Relaxed point defects in Ta3Ni4W2 (P4/mmm)

Each is one defect in a periodic cell, named by the atoms that it adds and removes. Nearby atoms may have rearranged, and its site needn't be the most stable one. Unless it was free, the lattice is the bulk crystal's, which may come from another functional.

One Ta vacancy (Ni64Ta47W32), relaxed in r2SCAN:
143
Lattice="6.3291 6.3291 0 -6.3291 6.3291 0 0 0 25.4164" pbc="T T T"
Ta 0 3.089 0
Ta -3.165 3.165 0
Ta 3.165 3.165 0
Ta -3.24 6.329 0
Ta 0 6.329 0
Ta 3.24 6.329 0
Ta 0 9.569 0
Ni -1.61 1.61 1.296
Ni 1.61 1.61 1.296
Ni -4.719 4.719 1.296
Ni 4.719 4.719 1.296
Ni -1.571 4.758 1.288
Ni 1.571 4.758 1.288
Ni -1.571 7.9 1.288
Ni 1.571 7.9 1.288
Ni 0 0 2.593
Ni -3.165 3.165 2.605
Ni 0 3.165 2.598
Ni 3.165 3.165 2.605
Ni -3.164 6.329 2.598
Ni 0 6.329 2.609
Ni 3.164 6.329 2.598
Ni 0 9.493 2.598
Ta -1.576 1.576 3.882
Ta 1.576 1.576 3.882
Ta -1.584 4.745 3.889
Ta 1.584 4.745 3.889
Ta -4.753 4.753 3.882
Ta 4.753 4.753 3.882
Ta -1.584 7.913 3.889
Ta 1.584 7.913 3.889
Ni 0 0 5.192
Ni -3.165 3.165 5.183
Ni 0 3.169 5.184
Ni 3.165 3.165 5.183
Ni -3.16 6.329 5.184
Ni 0 6.329 5.183
Ni 3.16 6.329 5.184
Ni 0 9.489 5.184
Ni -1.583 1.583 6.513
Ni 1.583 1.583 6.513
Ni -4.746 4.746 6.513
Ni -1.581 4.748 6.515
Ni 1.581 4.748 6.515
Ni 4.746 4.746 6.513
Ni -1.581 7.91 6.515
Ni 1.581 7.91 6.515
Ta 0 0 7.796
Ta -3.165 3.165 7.794
Ta 0 3.164 7.797
Ta 3.165 3.165 7.794
Ta -3.165 6.329 7.797
Ta 0 6.329 7.795
Ta 3.165 6.329 7.797
Ta 0 9.494 7.797
W -1.582 1.582 9.493
W 1.582 1.582 9.493
W -4.747 4.747 9.493
W -1.582 4.747 9.492
W 1.582 4.747 9.492
W 4.747 4.747 9.493
W -1.582 7.911 9.492
W 1.582 7.911 9.492
W 0 0 11.037
W -3.165 3.165 11.036
W 0 3.165 11.037
W 3.165 3.165 11.036
W -3.164 6.329 11.037
W 0 6.329 11.036
W 3.164 6.329 11.037
W 0 9.493 11.037
Ta -1.582 1.582 12.708
Ta 1.582 1.582 12.708
Ta -4.747 4.747 12.708
Ta -1.582 4.747 12.708
Ta 1.582 4.747 12.708
Ta 4.747 4.747 12.708
Ta -1.582 7.911 12.708
Ta 1.582 7.911 12.708
W 0 0 14.38
W -3.165 3.165 14.38
W 0 3.165 14.38
W 3.165 3.165 14.38
W -3.164 6.329 14.38
W 0 6.329 14.38
W 3.164 6.329 14.38
W 0 9.493 14.38
W -1.582 1.582 15.923
W 1.582 1.582 15.923
W -4.747 4.747 15.923
W -1.582 4.747 15.924
W 1.582 4.747 15.924
W 4.747 4.747 15.923
W -1.582 7.911 15.924
W 1.582 7.911 15.924
Ta 0 0 17.62
Ta -3.165 3.165 17.622
Ta 0 3.164 17.62
Ta 3.165 3.165 17.622
Ta -3.165 6.329 17.62
Ta 0 6.329 17.621
Ta 3.165 6.329 17.62
Ta 0 9.494 17.62
Ni -1.583 1.583 18.903
Ni 1.583 1.583 18.903
Ni -4.746 4.746 18.903
Ni -1.581 4.748 18.901
Ni 1.581 4.748 18.901
Ni 4.746 4.746 18.903
Ni -1.581 7.91 18.901
Ni 1.581 7.91 18.901
Ni 0 0 20.224
Ni -3.165 3.165 20.234
Ni 0 3.169 20.232
Ni 3.165 3.165 20.234
Ni -3.16 6.329 20.232
Ni 0 6.329 20.234
Ni 3.16 6.329 20.232
Ni 0 9.489 20.232
Ta -1.576 1.576 21.535
Ta 1.576 1.576 21.535
Ta -1.584 4.745 21.527
Ta 1.584 4.745 21.527
Ta -4.753 4.753 21.535
Ta 4.753 4.753 21.535
Ta -1.584 7.913 21.527
Ta 1.584 7.913 21.527
Ni 0 0 22.824
Ni -3.165 3.165 22.812
Ni 0 3.165 22.818
Ni 3.165 3.165 22.812
Ni -3.164 6.329 22.818
Ni 0 6.329 22.807
Ni 3.164 6.329 22.818
Ni 0 9.493 22.818
Ni -1.61 1.61 24.121
Ni 1.61 1.61 24.121
Ni -4.719 4.719 24.121
Ni 4.719 4.719 24.121
Ni -1.571 4.758 24.128
Ni 1.571 4.758 24.128
Ni -1.571 7.9 24.128
Ni 1.571 7.9 24.128

One W vacancy (Ni64Ta48W31), relaxed in r2SCAN:
143
Lattice="6.3291 6.3291 0 -6.3291 6.3291 0 0 0 25.4164" pbc="T T T"
Ta 0 0 0.005
Ta -3.165 3.164 0.005
Ta 0 3.165 0.005
Ta 3.165 3.165 0.005
Ta -3.164 6.329 0.005
Ta 0 6.329 0.005
Ta 3.164 6.329 0.005
Ta 0 9.494 0.005
Ni -1.582 1.582 1.303
Ni 1.582 1.582 1.304
Ni -4.747 4.747 1.303
Ni -1.582 4.747 1.304
Ni 1.582 4.747 1.303
Ni 4.747 4.747 1.304
Ni -1.582 7.911 1.303
Ni 1.582 7.911 1.301
Ni 0.001 0.001 2.614
Ni -3.164 3.165 2.611
Ni 0.001 3.164 2.614
Ni 3.164 3.164 2.614
Ni -3.165 6.33 2.614
Ni -0.001 6.328 2.611
Ni 3.165 6.328 2.611
Ni -0.001 9.494 2.611
Ta -1.58 1.582 3.911
Ta 1.582 1.582 3.907
Ta -4.747 4.75 3.911
Ta -1.582 4.747 3.914
Ta 1.582 4.744 3.911
Ta 4.747 4.747 3.914
Ta -1.585 7.911 3.911
Ta 1.582 7.911 3.908
Ni -0.009 3.173 5.212
Ni 3.173 3.173 5.212
Ni -3.156 6.32 5.212
Ni 0.002 6.331 5.198
Ni 3.163 6.331 5.198
Ni 6.32 6.32 5.212
Ni 0.002 9.492 5.198
Ni 3.163 9.492 5.198
Ni -1.577 1.582 6.532
Ni 1.582 1.582 6.522
Ni -1.582 4.747 6.541
Ni 1.582 4.741 6.532
Ni 4.747 4.747 6.541
Ni -4.747 4.752 6.532
Ni -1.588 7.911 6.532
Ni 1.582 7.911 6.524
Ta -3.156 3.173 7.799
Ta -0.008 6.321 7.799
Ta 3.173 6.321 7.799
Ta -0.008 9.502 7.799
Ta 0.042 0.042 7.852
Ta 0.042 3.123 7.852
Ta 3.123 3.123 7.852
Ta -3.206 6.371 7.852
W -1.584 1.582 9.498
W -4.747 4.746 9.498
W -1.582 4.747 9.49
W 1.582 4.748 9.498
W 4.747 4.747 9.49
W -1.581 7.911 9.498
W 1.582 7.911 9.495
W 0.02 0.02 10.997
W 0.02 3.145 10.997
W 3.145 3.145 10.997
W -3.162 3.168 11.036
W -3.184 6.349 10.997
W -0.003 6.326 11.036
W 3.168 6.326 11.036
W -0.003 9.497 11.036
Ta -1.565 1.582 12.692
Ta 1.582 1.582 12.692
Ta -1.582 4.747 12.702
Ta 1.582 4.73 12.692
Ta 4.747 4.747 12.702
Ta -4.747 4.764 12.692
Ta -1.599 7.911 12.692
Ta 1.582 7.911 12.698
W 0.002 0.002 14.363
W -3.164 3.165 14.365
W 0.002 3.163 14.363
W 3.163 3.163 14.363
W -3.166 6.331 14.363
W 0 6.329 14.365
W 3.165 6.329 14.365
W 0 9.494 14.365
W -1.581 1.582 15.912
W 1.582 1.582 15.904
W -4.747 4.748 15.912
W -1.582 4.747 15.911
W 1.582 4.745 15.912
W 4.747 4.747 15.911
W -1.584 7.911 15.912
W 1.582 7.911 15.906
Ta 0 0 17.605
Ta -3.164 3.165 17.609
Ta 0 3.164 17.605
Ta 3.164 3.164 17.605
Ta -3.165 6.329 17.605
Ta 0 6.329 17.609
Ta 3.165 6.329 17.609
Ta 0 9.494 17.609
Ni -1.581 1.582 18.893
Ni 1.582 1.582 18.894
Ni -4.747 4.748 18.893
Ni -1.582 4.747 18.894
Ni 1.582 4.746 18.893
Ni 4.747 4.747 18.894
Ni -1.583 7.911 18.893
Ni 1.582 7.911 18.891
Ni -0.001 -0.001 20.224
Ni -3.165 3.164 20.224
Ni -0.001 3.165 20.224
Ni 3.165 3.165 20.224
Ni -3.164 6.329 20.224
Ni 0 6.33 20.224
Ni 3.164 6.33 20.224
Ni 0 9.493 20.224
Ta -1.582 1.582 21.515
Ta 1.582 1.582 21.514
Ta -4.747 4.747 21.515
Ta -1.582 4.747 21.515
Ta 1.582 4.746 21.515
Ta 4.747 4.747 21.515
Ta -1.583 7.911 21.515
Ta 1.582 7.911 21.516
Ni 0 0 22.817
Ni -3.164 3.165 22.816
Ni 0 3.165 22.817
Ni 3.165 3.165 22.817
Ni -3.165 6.329 22.817
Ni 0 6.329 22.816
Ni 3.165 6.329 22.816
Ni 0 9.494 22.816
Ni -1.582 1.582 24.125
Ni 1.582 1.582 24.125
Ni -4.747 4.747 24.125
Ni -1.582 4.747 24.125
Ni 1.582 4.746 24.125
Ni 4.747 4.747 24.125
Ni -1.583 7.911 24.125
Ni 1.582 7.911 24.124

One Ni vacancy (Ni63Ta48W32), relaxed in r2SCAN:
143
Lattice="6.3291 6.3291 0 -6.3291 6.3291 0 0 0 25.4164" pbc="T T T"
Ta 0 0 0.009
Ta -3.165 3.165 0.009
Ta 0 3.163 0.007
Ta 3.165 3.165 0.009
Ta -3.166 6.329 0.007
Ta 0 6.329 0.003
Ta 3.166 6.329 0.007
Ta 0 9.495 0.007
Ni -1.584 1.584 1.313
Ni 1.584 1.584 1.313
Ni -4.746 4.746 1.313
Ni -1.581 4.749 1.298
Ni 1.581 4.749 1.298
Ni 4.746 4.746 1.313
Ni -1.581 7.91 1.298
Ni 1.581 7.91 1.298
Ni -3.165 3.165 2.62
Ni 0 3.174 2.608
Ni 3.165 3.165 2.62
Ni -3.155 6.329 2.608
Ni 0 6.329 2.602
Ni 3.155 6.329 2.608
Ni 0 9.484 2.608
Ni 0 0 2.66
Ta -1.564 1.564 3.924
Ta 1.564 1.564 3.924
Ta -1.585 4.745 3.897
Ta 1.585 4.745 3.897
Ta -4.765 4.765 3.924
Ta 4.765 4.765 3.924
Ta -1.585 7.914 3.897
Ta 1.585 7.914 3.897
Ni 0 3.135 5.189
Ni -3.165 3.165 5.187
Ni 3.165 3.165 5.187
Ni -3.194 6.329 5.189
Ni 0 6.329 5.181
Ni 3.194 6.329 5.189
Ni 0 9.523 5.189
Ni -1.577 1.577 6.51
Ni 1.577 1.577 6.51
Ni -4.752 4.752 6.51
Ni -1.577 4.752 6.51
Ni 1.577 4.752 6.51
Ni 4.752 4.752 6.51
Ni -1.577 7.906 6.51
Ni 1.577 7.906 6.51
Ta 0 0 7.76
Ta -3.165 3.165 7.791
Ta 0 3.163 7.791
Ta 3.165 3.165 7.791
Ta -3.166 6.329 7.791
Ta 0 6.329 7.799
Ta 3.166 6.329 7.791
Ta 0 9.495 7.791
W -1.579 1.579 9.483
W 1.579 1.579 9.483
W -1.583 4.746 9.488
W 1.583 4.746 9.488
W -4.75 4.75 9.483
W 4.75 4.75 9.483
W -1.583 7.912 9.488
W 1.583 7.912 9.488
W 0 0 11.025
W -3.165 3.165 11.031
W 0 3.164 11.029
W 3.165 3.165 11.031
W -3.165 6.329 11.029
W 0 6.329 11.033
W 3.165 6.329 11.029
W 0 9.494 11.029
Ta -1.582 1.582 12.701
Ta 1.582 1.582 12.701
Ta -4.747 4.747 12.701
Ta -1.583 4.746 12.702
Ta 1.583 4.746 12.702
Ta 4.747 4.747 12.701
Ta -1.583 7.912 12.702
Ta 1.583 7.912 12.702
W 0 0 14.372
W -3.165 3.165 14.373
W 0 3.164 14.373
W 3.165 3.165 14.373
W -3.165 6.329 14.373
W 0 6.329 14.374
W 3.165 6.329 14.373
W 0 9.494 14.373
W -1.582 1.582 15.918
W 1.582 1.582 15.918
W -4.747 4.747 15.918
W -1.582 4.747 15.918
W 1.582 4.747 15.918
W 4.747 4.747 15.918
W -1.582 7.911 15.918
W 1.582 7.911 15.918
Ta 0 0 17.614
Ta -3.165 3.165 17.614
Ta 0 3.164 17.614
Ta 3.165 3.165 17.614
Ta -3.165 6.329 17.614
Ta 0 6.329 17.613
Ta 3.165 6.329 17.614
Ta 0 9.494 17.614
Ni -1.582 1.582 18.9
Ni 1.582 1.582 18.9
Ni -4.747 4.747 18.9
Ni -1.583 4.746 18.899
Ni 1.583 4.746 18.899
Ni 4.747 4.747 18.9
Ni -1.583 7.912 18.899
Ni 1.583 7.912 18.899
Ni 0 0 20.231
Ni -3.165 3.165 20.23
Ni 0 3.164 20.229
Ni 3.165 3.165 20.23
Ni -3.165 6.329 20.229
Ni 0 6.329 20.228
Ni 3.165 6.329 20.229
Ni 0 9.494 20.229
Ta -1.583 1.583 21.52
Ta 1.583 1.583 21.52
Ta -4.747 4.747 21.52
Ta -1.582 4.747 21.519
Ta 1.582 4.747 21.519
Ta 4.747 4.747 21.52
Ta -1.582 7.911 21.519
Ta 1.582 7.911 21.519
Ni 0 0 22.825
Ni -3.165 3.165 22.822
Ni 0 3.164 22.82
Ni 3.165 3.165 22.822
Ni -3.165 6.329 22.82
Ni 0 6.329 22.819
Ni 3.165 6.329 22.82
Ni 0 9.494 22.82
Ni -1.581 1.581 24.13
Ni 1.581 1.581 24.13
Ni -4.748 4.748 24.13
Ni -1.583 4.746 24.126
Ni 1.583 4.746 24.126
Ni 4.748 4.748 24.13
Ni -1.583 7.913 24.126
Ni 1.583 7.913 24.126
